Relaxed point defects in LaAl2 (P6/mmm)

Each is one defect in a periodic cell, named by the atoms that it adds and removes. Nearby atoms may have rearranged, and its site needn't be the most stable one. Unless it was free, the lattice is the bulk crystal's, which may come from another functional.

One La vacancy (Al32La15), relaxed in r2SCAN:
47
Lattice="2.2323 -11.5996 0 -6.697 3.8665 -8.9423 -4.4647 23.1992 -17.8845" pbc="T T T"
Al -8.927 20.62 -24.626
Al -8.928 18.059 -24.519
La -8.933 23.193 -22.356
Al -6.71 21.902 -20.193
Al -6.695 9.02 -20.085
Al -4.469 12.891 -20.121
Al -6.695 14.176 -20.124
Al -6.702 16.753 -20.118
Al -8.929 18.038 -20.118
La -6.735 11.601 -17.885
La -4.485 15.498 -17.885
La -6.714 19.304 -17.885
Al -4.47 5.153 -15.651
Al -6.697 6.439 -15.651
Al -6.695 9.02 -15.684
Al -4.468 18.045 -15.684
Al -2.233 9.007 -15.576
Al -4.477 10.302 -15.576
Al -4.469 12.891 -15.648
Al -6.695 14.176 -15.645
La -2.232 11.6 -13.458
La -4.465 7.733 -13.413
La -6.701 11.593 -13.413
La -4.461 15.473 -13.413
Al -4.452 5.164 -11.251
Al -6.696 6.459 -11.251
Al -2.234 1.29 -11.182
Al -4.46 2.575 -11.179
Al -2.233 9.027 -11.175
Al -4.46 10.313 -11.175
Al -4.462 -2.579 -11.143
Al -2.235 6.446 -11.143
La -4.444 -0.032 -8.942
La -2.194 3.865 -8.942
La -4.448 7.762 -8.942
La -2.232 11.6 -8.942
Al 0 -2.572 -6.709
Al -2.227 -1.286 -6.709
Al -2.234 1.29 -6.703
Al -4.46 2.575 -6.705
Al -2.235 6.446 -6.742
Al -2.22 -6.436 -6.634
La -2.232 -3.867 -4.471
La -2.229 3.873 -4.471
La 0 0 -4.426
Al -0.001 -2.593 -2.308
Al -0.003 -5.154 -2.2

One Al vacancy (Al31La16), relaxed in r2SCAN:
47
Lattice="2.2323 -11.5996 0 -6.697 3.8665 -8.9423 -4.4647 23.1992 -17.8845" pbc="T T T"
Al -8.937 20.618 -24.591
La -6.693 11.6 -22.351
Al -6.696 9.017 -20.148
Al -4.46 12.89 -20.093
Al -6.699 14.181 -20.12
Al -6.703 16.758 -20.138
Al -8.929 18.044 -20.107
Al -6.691 21.907 -20.12
La -4.464 7.738 -17.882
La -6.695 11.596 -17.89
La -2.235 11.595 -17.861
La -4.464 15.466 -17.863
Al -4.47 5.158 -15.649
Al -6.699 6.445 -15.649
Al -6.688 9.024 -15.649
Al -2.233 9.024 -15.649
Al -4.469 10.327 -15.649
Al -4.465 12.897 -15.649
Al -6.697 14.174 -15.649
Al -4.462 18.045 -15.649
La -4.463 -0.003 -13.408
La -4.464 7.738 -13.416
La -2.235 11.595 -13.437
La -4.464 15.466 -13.435
Al -4.463 -2.583 -11.15
Al -2.227 1.29 -11.205
Al -4.466 2.582 -11.178
Al -4.47 5.159 -11.16
Al -6.697 6.444 -11.191
Al -2.237 6.444 -11.178
Al -2.229 9.02 -11.178
Al -4.459 10.307 -11.178
La -2.23 -3.862 -8.919
La -4.461 0 -8.947
La -0.004 -0.003 -8.94
La -2.234 3.868 -8.943
Al -2.215 -6.454 -6.707
Al -0.002 -2.578 -6.707
Al -2.249 -1.294 -6.707
Al -2.23 1.28 -6.707
Al -4.456 2.575 -6.707
Al -2.226 6.438 -6.707
La -0.002 -7.732 -4.47
La -2.23 -3.862 -4.494
La -0.004 -0.003 -4.473
Al -0.004 -5.156 -2.235
Al 0.003 -2.579 -2.236
